Relaxed structures from a DFT study of these cases:
- Hf in place of one Pd atom in the top plane of the Pd(111) surface
- Hf in place of one Pd atom 2.3 Å below the Pd(111) surface
- Hf in place of one Pd atom 4.5 Å below the Pd(111) surface

They can include metastable forms, forms that only their symmetry keeps from distorting, and reference structures, such as a clean host or a free molecule. Many lattices were held, and may come from another functional. Learned potentials proposed many of the starting structures, and made any amorphous part.

A slab (1 Hf and 53 Pd atoms), relaxed in rev-vdW-DF2 with the first 18 atoms held:
54
Lattice="8.2915 0 0 -4.1457 7.1806 0 0 0 24.8" pbc="T T F"
Pd 0 1.596 5.5
Pd 2.764 1.596 5.5
Pd 5.528 1.596 5.5
Pd -1.382 3.989 5.5
Pd 1.382 3.989 5.5
Pd 4.146 3.989 5.5
Pd -2.764 6.383 5.5
Pd 0 6.383 5.5
Pd 2.764 6.383 5.5
Pd 1.382 0.798 7.757
Pd 4.146 0.798 7.757
Pd 6.91 0.798 7.757
Pd 0 3.191 7.757
Pd 2.764 3.191 7.757
Pd 5.528 3.191 7.757
Pd -1.382 5.585 7.757
Pd 1.382 5.585 7.757
Pd 4.146 5.585 7.757
Pd 0 0 10.01
Pd 2.762 0 10.004
Pd 5.529 0 10.004
Pd -1.382 2.393 10.004
Pd 1.381 2.392 10.004
Pd 4.145 2.394 10.01
Pd -2.765 4.788 10.003
Pd 0 4.787 9.981
Pd 2.764 4.789 10.004
Pd -1.379 3.992 12.242
Pd 1.378 3.992 12.242
Pd -0.001 6.379 12.242
Pd -0.001 1.595 12.266
Pd 2.763 1.596 12.266
Pd 5.528 1.596 12.267
Pd 4.145 3.99 12.267
Pd -2.765 6.384 12.266
Pd 2.764 6.384 12.266
Pd 1.383 0.8 14.528
Pd 4.145 0.796 14.531
Pd 6.908 0.8 14.528
Pd 0 3.194 14.51
Pd 2.761 3.194 14.531
Pd 5.53 3.194 14.531
Pd -1.381 5.585 14.509
Pd 1.38 5.585 14.509
Pd 4.145 5.585 14.528
Hf 4.147 2.396 16.664
Pd 0 0.002 16.774
Pd 2.772 0.024 16.804
Pd 5.519 0.024 16.805
Pd 1.405 2.392 16.804
Pd 6.887 2.392 16.805
Pd 0 4.789 16.756
Pd 2.778 4.771 16.804
Pd 5.513 4.771 16.804

A slab (1 Hf and 53 Pd atoms), relaxed in rev-vdW-DF2 with the first 18 atoms held:
54
Lattice="8.2915 0 0 -4.1457 7.1806 0 0 0 24.8" pbc="T T F"
Pd 0 1.596 5.5
Pd 2.764 1.596 5.5
Pd 5.528 1.596 5.5
Pd -1.382 3.989 5.5
Pd 1.382 3.989 5.5
Pd 4.146 3.989 5.5
Pd -2.764 6.383 5.5
Pd 0 6.383 5.5
Pd 2.764 6.383 5.5
Pd 1.382 0.798 7.757
Pd 4.146 0.798 7.757
Pd 6.91 0.798 7.757
Pd 0 3.191 7.757
Pd 2.764 3.191 7.757
Pd 5.528 3.191 7.757
Pd -1.382 5.585 7.757
Pd 1.382 5.585 7.757
Pd 4.146 5.585 7.757
Pd 0 0.002 10.005
Pd 2.765 0.001 10.012
Pd 5.527 0.001 10.012
Pd -1.379 2.396 9.997
Pd 1.379 2.395 9.997
Pd 4.146 2.393 10.012
Pd -2.763 4.787 10.006
Pd 0 4.784 9.997
Pd 2.762 4.787 10.005
Pd 0 1.597 12.262
Pd 2.772 1.592 12.277
Pd 5.52 1.592 12.277
Pd -1.381 3.989 12.262
Pd 1.381 3.99 12.262
Pd 4.146 3.989 12.262
Pd -2.763 6.384 12.262
Pd 0 6.393 12.278
Pd 2.763 6.384 12.261
Pd 1.4 0.797 14.52
Pd 6.892 0.797 14.519
Pd 0 3.193 14.512
Pd 2.775 3.179 14.52
Pd 5.517 3.179 14.519
Pd -1.375 5.603 14.52
Pd 1.375 5.603 14.519
Pd 4.146 5.587 14.497
Hf 4.146 0.799 14.611
Pd 0.001 0 16.764
Pd 2.766 0.003 16.823
Pd 5.527 0.003 16.823
Pd 1.385 2.394 16.782
Pd 4.146 2.394 16.824
Pd 6.907 2.394 16.782
Pd -2.765 4.79 16.764
Pd 0.001 4.793 16.781
Pd 2.767 4.791 16.763

A slab (1 Hf and 53 Pd atoms), relaxed in rev-vdW-DF2 with the first 18 atoms held:
54
Lattice="8.2915 0 0 -4.1457 7.1806 0 0 0 24.8" pbc="T T F"
Pd 0 1.596 5.5
Pd 2.764 1.596 5.5
Pd 5.528 1.596 5.5
Pd -1.382 3.989 5.5
Pd 1.382 3.989 5.5
Pd 4.146 3.989 5.5
Pd -2.764 6.383 5.5
Pd 0 6.383 5.5
Pd 2.764 6.383 5.5
Pd 1.382 0.798 7.757
Pd 4.146 0.798 7.757
Pd 6.91 0.798 7.757
Pd 0 3.191 7.757
Pd 2.764 3.191 7.757
Pd 5.528 3.191 7.757
Pd -1.382 5.585 7.757
Pd 1.382 5.585 7.757
Pd 4.146 5.585 7.757
Pd 0 0 10.011
Pd -1.382 2.394 10.011
Pd 1.382 2.394 10.011
Pd 4.146 2.393 10.012
Pd -2.764 4.788 10.012
Pd 0 4.795 10.019
Pd 2.763 4.788 10.012
Pd -1.376 7.178 10.019
Pd 1.376 7.178 10.019
Pd -0.001 1.597 12.267
Pd 2.77 1.587 12.273
Pd 5.521 1.587 12.272
Pd -1.377 4.001 12.273
Pd 1.376 4.001 12.273
Pd 4.145 3.991 12.271
Pd -2.752 6.384 12.273
Hf 0 6.384 12.291
Pd 2.751 6.384 12.273
Pd 1.381 0.8 14.521
Pd 4.145 0.804 14.527
Pd 6.909 0.801 14.521
Pd -0.001 3.193 14.522
Pd 2.767 3.196 14.53
Pd 5.522 3.196 14.53
Pd -1.385 5.586 14.527
Pd 1.384 5.586 14.527
Pd 4.145 5.583 14.53
Pd 0 0.002 16.786
Pd 2.764 0.003 16.789
Pd 5.527 0.004 16.789
Pd -1.384 2.398 16.786
Pd 1.383 2.398 16.786
Pd 4.145 2.407 16.817
Pd 0 4.791 16.789
Pd 2.772 4.786 16.816
Pd 5.518 4.786 16.816
